Relaxed structures from a DFT study of NH3 adsorbed on bare Ni(100)

They can include metastable forms and reference structures, such as a clean host or a free molecule. Learned potentials proposed many of the starting structures, and made any amorphous part.

A slab (H3NNi64, net moment 48.1 μB), relaxed in r2SCAN+rVV10 with the first 32 atoms held:
68
Lattice="9.8011 0 0 0 9.8011 0 0 0 22" pbc="T T F"
Ni 1.225 1.225 5
Ni 3.675 1.225 5
Ni 6.126 1.225 5
Ni 8.576 1.225 5
Ni 1.225 3.675 5
Ni 3.675 3.675 5
Ni 6.126 3.675 5
Ni 8.576 3.675 5
Ni 1.225 6.126 5
Ni 3.675 6.126 5
Ni 6.126 6.126 5
Ni 8.576 6.126 5
Ni 1.225 8.576 5
Ni 3.675 8.576 5
Ni 6.126 8.576 5
Ni 8.576 8.576 5
Ni 0 0 6.733
Ni 2.45 0 6.733
Ni 4.901 0 6.733
Ni 7.351 0 6.733
Ni 0 2.45 6.733
Ni 2.45 2.45 6.733
Ni 4.901 2.45 6.733
Ni 7.351 2.45 6.733
Ni 0 4.901 6.733
Ni 2.45 4.901 6.733
Ni 4.901 4.901 6.733
Ni 7.351 4.901 6.733
Ni 0 7.351 6.733
Ni 2.45 7.351 6.733
Ni 4.901 7.351 6.733
Ni 7.351 7.351 6.733
Ni 1.223 1.222 8.49
Ni 3.672 1.227 8.492
Ni 6.13 1.227 8.491
Ni 8.579 1.223 8.491
Ni 1.227 3.671 8.49
Ni 3.687 3.688 8.517
Ni 6.113 3.688 8.516
Ni 8.574 3.671 8.491
Ni 1.227 6.13 8.492
Ni 3.687 6.113 8.518
Ni 6.113 6.114 8.517
Ni 8.574 6.13 8.492
Ni 1.222 8.579 8.489
Ni 3.672 8.574 8.492
Ni 6.13 8.575 8.49
Ni 8.579 8.579 8.491
Ni 7.375 4.9 10.15
Ni 0 0 10.165
Ni 2.45 0 10.164
Ni 4.901 0.001 10.163
Ni 7.351 0 10.164
Ni 2.449 2.449 10.158
Ni 4.901 2.425 10.151
Ni 7.352 2.45 10.158
Ni 0.001 2.451 10.164
Ni -0.001 4.9 10.163
Ni 2.423 4.9 10.152
Ni 0.001 7.351 10.164
Ni 2.449 7.353 10.157
Ni 4.901 7.378 10.151
Ni 7.352 7.352 10.158
Ni 4.902 4.9 10.356
N 4.871 4.918 12.35
H 4.475 4.055 12.711
H 5.809 5.018 12.726
H 4.308 5.692 12.693

A slab (H3NNi64, net moment 48.1 μB), relaxed in r2SCAN+rVV10 with the first 32 atoms held:
68
Lattice="9.8011 0 0 0 9.8011 0 0 0 22" pbc="T T F"
Ni 1.225 1.225 5
Ni 3.675 1.225 5
Ni 6.126 1.225 5
Ni 8.576 1.225 5
Ni 1.225 3.675 5
Ni 3.675 3.675 5
Ni 6.126 3.675 5
Ni 8.576 3.675 5
Ni 1.225 6.126 5
Ni 3.675 6.126 5
Ni 6.126 6.126 5
Ni 8.576 6.126 5
Ni 1.225 8.576 5
Ni 3.675 8.576 5
Ni 6.126 8.576 5
Ni 8.576 8.576 5
Ni 0 0 6.733
Ni 2.45 0 6.733
Ni 4.901 0 6.733
Ni 7.351 0 6.733
Ni 0 2.45 6.733
Ni 2.45 2.45 6.733
Ni 4.901 2.45 6.733
Ni 7.351 2.45 6.733
Ni 0 4.901 6.733
Ni 2.45 4.901 6.733
Ni 4.901 4.901 6.733
Ni 7.351 4.901 6.733
Ni 0 7.351 6.733
Ni 2.45 7.351 6.733
Ni 4.901 7.351 6.733
Ni 7.351 7.351 6.733
Ni 1.237 1.238 8.518
Ni 3.663 1.237 8.516
Ni 6.124 1.221 8.492
Ni 8.578 1.221 8.492
Ni 1.237 3.663 8.517
Ni 3.663 3.663 8.515
Ni 6.124 3.68 8.491
Ni 8.578 3.68 8.49
Ni 1.222 6.124 8.492
Ni 3.68 6.124 8.491
Ni 6.128 6.128 8.492
Ni 8.573 6.129 8.49
Ni 1.222 8.578 8.492
Ni 3.68 8.578 8.49
Ni 6.128 8.574 8.491
Ni 8.573 8.573 8.489
Ni 4.925 2.451 10.15
Ni 4.902 -0.001 10.158
Ni 7.352 0 10.164
Ni 7.35 2.451 10.163
Ni 9.774 2.451 10.152
Ni 2.451 4.926 10.151
Ni 4.902 4.901 10.158
Ni 7.352 4.9 10.164
Ni 9.8 4.902 10.158
Ni 0 7.351 10.164
Ni 2.451 7.351 10.163
Ni 4.9 7.351 10.164
Ni 7.351 7.351 10.165
Ni 2.451 9.775 10.152
Ni 9.8 9.8 10.158
Ni 2.452 2.451 10.357
N 2.418 2.438 12.35
H 1.852 1.667 12.694
H 3.356 2.336 12.728
H 2.024 3.303 12.709

A slab (H3NNi64, net moment 48.1 μB), relaxed in r2SCAN+rVV10 with the first 32 atoms held:
68
Lattice="9.8011 0 0 0 9.8011 0 0 0 22" pbc="T T F"
Ni 1.225 1.225 5
Ni 3.675 1.225 5
Ni 6.126 1.225 5
Ni 8.576 1.225 5
Ni 1.225 3.675 5
Ni 3.675 3.675 5
Ni 6.126 3.675 5
Ni 8.576 3.675 5
Ni 1.225 6.126 5
Ni 3.675 6.126 5
Ni 6.126 6.126 5
Ni 8.576 6.126 5
Ni 1.225 8.576 5
Ni 3.675 8.576 5
Ni 6.126 8.576 5
Ni 8.576 8.576 5
Ni 0 0 6.733
Ni 2.45 0 6.733
Ni 4.901 0 6.733
Ni 7.351 0 6.733
Ni 0 2.45 6.733
Ni 2.45 2.45 6.733
Ni 4.901 2.45 6.733
Ni 7.351 2.45 6.733
Ni 0 4.901 6.733
Ni 2.45 4.901 6.733
Ni 4.901 4.901 6.733
Ni 7.351 4.901 6.733
Ni 0 7.351 6.733
Ni 2.45 7.351 6.733
Ni 4.901 7.351 6.733
Ni 7.351 7.351 6.733
Ni 1.222 1.223 8.492
Ni 3.671 1.226 8.49
Ni 6.13 1.226 8.492
Ni 8.579 1.222 8.49
Ni 1.227 3.671 8.491
Ni 3.688 3.688 8.515
Ni 6.114 3.688 8.516
Ni 8.575 3.671 8.49
Ni 1.227 6.13 8.492
Ni 3.689 6.113 8.517
Ni 6.114 6.113 8.518
Ni 8.574 6.13 8.492
Ni 1.222 8.579 8.491
Ni 3.672 8.574 8.491
Ni 6.129 8.574 8.492
Ni 8.579 8.579 8.49
Ni 4.9 2.424 10.148
Ni 0 0 10.166
Ni 2.451 -0.001 10.164
Ni 4.9 0 10.163
Ni 7.351 -0.001 10.164
Ni 2.45 2.449 10.158
Ni 7.352 2.449 10.158
Ni 0 2.451 10.164
Ni 0.001 4.9 10.163
Ni 2.426 4.9 10.151
Ni 7.378 4.9 10.151
Ni 0 7.351 10.165
Ni 2.449 7.352 10.158
Ni 4.9 7.376 10.153
Ni 7.352 7.352 10.158
Ni 4.9 4.899 10.356
N 4.932 4.892 12.349
H 5.13 3.961 12.703
H 4.038 5.191 12.727
H 5.649 5.522 12.699

A slab (H3NNi64, net moment 40.5 μB), relaxed in rev-vdW-DF2 with the first 32 atoms held:
68
Lattice="9.8913 0 0 0 9.8913 0 0 0 22.2024" pbc="T T F"
Ni 1.236 1.236 5.046
Ni 3.709 1.236 5.046
Ni 6.182 1.236 5.046
Ni 8.655 1.236 5.046
Ni 1.236 3.709 5.046
Ni 3.709 3.709 5.046
Ni 6.182 3.709 5.046
Ni 8.655 3.709 5.046
Ni 1.236 6.182 5.046
Ni 3.709 6.182 5.046
Ni 6.182 6.182 5.046
Ni 8.655 6.182 5.046
Ni 1.236 8.655 5.046
Ni 3.709 8.655 5.046
Ni 6.182 8.655 5.046
Ni 8.655 8.655 5.046
Ni 0 0 6.795
Ni 2.473 0 6.795
Ni 4.946 0 6.795
Ni 7.419 0 6.795
Ni 0 2.473 6.795
Ni 2.473 2.473 6.795
Ni 4.946 2.473 6.795
Ni 7.419 2.473 6.795
Ni 0 4.946 6.795
Ni 2.473 4.946 6.795
Ni 4.946 4.946 6.795
Ni 7.419 4.946 6.795
Ni 0 7.419 6.795
Ni 2.473 7.419 6.795
Ni 4.946 7.419 6.795
Ni 7.419 7.419 6.795
Ni 1.24 1.234 8.559
Ni 3.711 1.238 8.565
Ni 6.18 1.238 8.566
Ni 8.651 1.234 8.559
Ni 1.24 3.711 8.559
Ni 3.711 3.708 8.565
Ni 6.18 3.708 8.566
Ni 8.651 3.711 8.559
Ni 1.224 6.195 8.581
Ni 3.707 6.178 8.559
Ni 6.184 6.178 8.559
Ni 8.668 6.195 8.581
Ni 1.224 8.642 8.581
Ni 8.668 8.642 8.581
Ni 3.707 8.659 8.559
Ni 6.184 8.659 8.559
Ni 0 0.026 10.242
Ni 0 4.92 10.242
Ni 2.499 7.418 10.243
Ni 7.393 7.419 10.241
Ni 2.472 0 10.256
Ni 7.419 -0.001 10.257
Ni 0 2.473 10.253
Ni 2.47 2.473 10.259
Ni 4.946 2.473 10.261
Ni 7.421 2.473 10.259
Ni 2.472 4.946 10.256
Ni 4.945 4.948 10.259
Ni 7.419 4.947 10.257
Ni 4.946 7.418 10.253
Ni 4.945 9.889 10.259
Ni 0 7.419 10.43
N 0.025 7.417 12.433
H 0.543 6.605 12.785
H 8.964 7.379 12.808
H 0.478 8.266 12.788

A slab (H3NNi64, net moment 40.3 μB), relaxed in vdW-DF2 with the first 32 atoms held:
68
Lattice="10.2343 0 0 0 10.2343 0 0 0 22.9724" pbc="T T F"
Ni 1.279 1.279 5.221
Ni 3.837 1.279 5.221
Ni 6.397 1.279 5.221
Ni 8.955 1.279 5.221
Ni 1.279 3.837 5.221
Ni 3.837 3.837 5.221
Ni 6.397 3.837 5.221
Ni 8.955 3.837 5.221
Ni 1.279 6.397 5.221
Ni 3.837 6.397 5.221
Ni 6.397 6.397 5.221
Ni 8.955 6.397 5.221
Ni 1.279 8.955 5.221
Ni 3.837 8.955 5.221
Ni 6.397 8.955 5.221
Ni 8.955 8.955 5.221
Ni 0 0 7.031
Ni 2.558 0 7.031
Ni 5.118 0 7.031
Ni 7.676 0 7.031
Ni 0 2.558 7.031
Ni 2.558 2.558 7.031
Ni 5.118 2.558 7.031
Ni 7.676 2.558 7.031
Ni 0 5.118 7.031
Ni 2.558 5.118 7.031
Ni 5.118 5.118 7.031
Ni 7.676 5.118 7.031
Ni 0 7.676 7.031
Ni 2.558 7.676 7.031
Ni 5.118 7.676 7.031
Ni 7.676 7.676 7.031
Ni 1.284 1.277 8.855
Ni 3.84 1.281 8.864
Ni 6.395 1.281 8.864
Ni 8.95 1.277 8.855
Ni 1.284 3.841 8.855
Ni 3.84 3.836 8.863
Ni 6.395 3.836 8.863
Ni 8.95 3.841 8.855
Ni 1.262 6.413 8.885
Ni 3.835 6.392 8.855
Ni 6.399 6.392 8.855
Ni 8.972 6.413 8.885
Ni 1.262 8.938 8.885
Ni 8.972 8.938 8.885
Ni 3.836 8.96 8.855
Ni 6.399 8.96 8.855
Ni 0 0.032 10.589
Ni 2.558 0 10.605
Ni 7.677 0 10.605
Ni 0 2.558 10.601
Ni 2.555 2.559 10.608
Ni 5.117 2.559 10.612
Ni 7.679 2.559 10.608
Ni 0 5.085 10.591
Ni 2.559 5.118 10.605
Ni 5.117 5.121 10.608
Ni 7.676 5.118 10.604
Ni 2.59 7.676 10.59
Ni 5.117 7.676 10.601
Ni 7.644 7.676 10.591
Ni 5.117 10.231 10.608
Ni 0 7.676 10.823
N 10.226 7.663 12.905
H 9.468 7.082 13.262
H 0.869 7.296 13.271
H 10.101 8.605 13.275

A slab (H3NNi64, net moment 43 μB), relaxed in RPBE with the first 32 atoms held:
68
Lattice="10.0491 0 0 0 10.0491 0 0 0 22.5566" pbc="T T F"
Ni 1.256 1.256 5.127
Ni 3.768 1.256 5.127
Ni 6.281 1.256 5.127
Ni 8.793 1.256 5.127
Ni 1.256 3.768 5.127
Ni 3.768 3.768 5.127
Ni 6.281 3.768 5.127
Ni 8.793 3.768 5.127
Ni 1.256 6.281 5.127
Ni 3.768 6.281 5.127
Ni 6.281 6.281 5.127
Ni 8.793 6.281 5.127
Ni 1.256 8.793 5.127
Ni 3.768 8.793 5.127
Ni 6.281 8.793 5.127
Ni 8.793 8.793 5.127
Ni 0 0 6.903
Ni 2.512 0 6.903
Ni 5.025 0 6.903
Ni 7.537 0 6.903
Ni 0 2.512 6.903
Ni 2.512 2.512 6.903
Ni 5.025 2.512 6.903
Ni 7.537 2.512 6.903
Ni 0 5.025 6.903
Ni 2.512 5.025 6.903
Ni 5.025 5.025 6.903
Ni 7.537 5.025 6.903
Ni 0 7.537 6.903
Ni 2.512 7.537 6.903
Ni 5.025 7.537 6.903
Ni 7.537 7.537 6.903
Ni 1.26 1.254 8.697
Ni 3.77 1.258 8.704
Ni 6.279 1.258 8.703
Ni 8.789 1.254 8.697
Ni 1.26 3.771 8.697
Ni 3.77 3.767 8.703
Ni 6.279 3.767 8.703
Ni 8.789 3.771 8.697
Ni 1.241 6.296 8.724
Ni 3.766 6.277 8.696
Ni 6.283 6.277 8.697
Ni 8.808 6.296 8.724
Ni 1.241 8.778 8.724
Ni 3.766 8.797 8.697
Ni 6.283 8.797 8.697
Ni 8.808 8.778 8.724
Ni 0 0.03 10.399
Ni 2.513 0 10.412
Ni 7.537 0.001 10.411
Ni 0 2.512 10.408
Ni 2.51 2.512 10.414
Ni 5.025 2.513 10.418
Ni 7.54 2.512 10.415
Ni 0 4.995 10.399
Ni 2.513 5.025 10.411
Ni 5.025 5.028 10.414
Ni 7.537 5.024 10.411
Ni 2.542 7.537 10.398
Ni 5.024 7.537 10.408
Ni 7.507 7.537 10.4
Ni 5.025 10.046 10.415
Ni 0 7.537 10.621
N 10.027 7.537 12.681
H 9.524 6.723 13.04
H 9.565 8.375 13.041
H 0.927 7.513 13.061
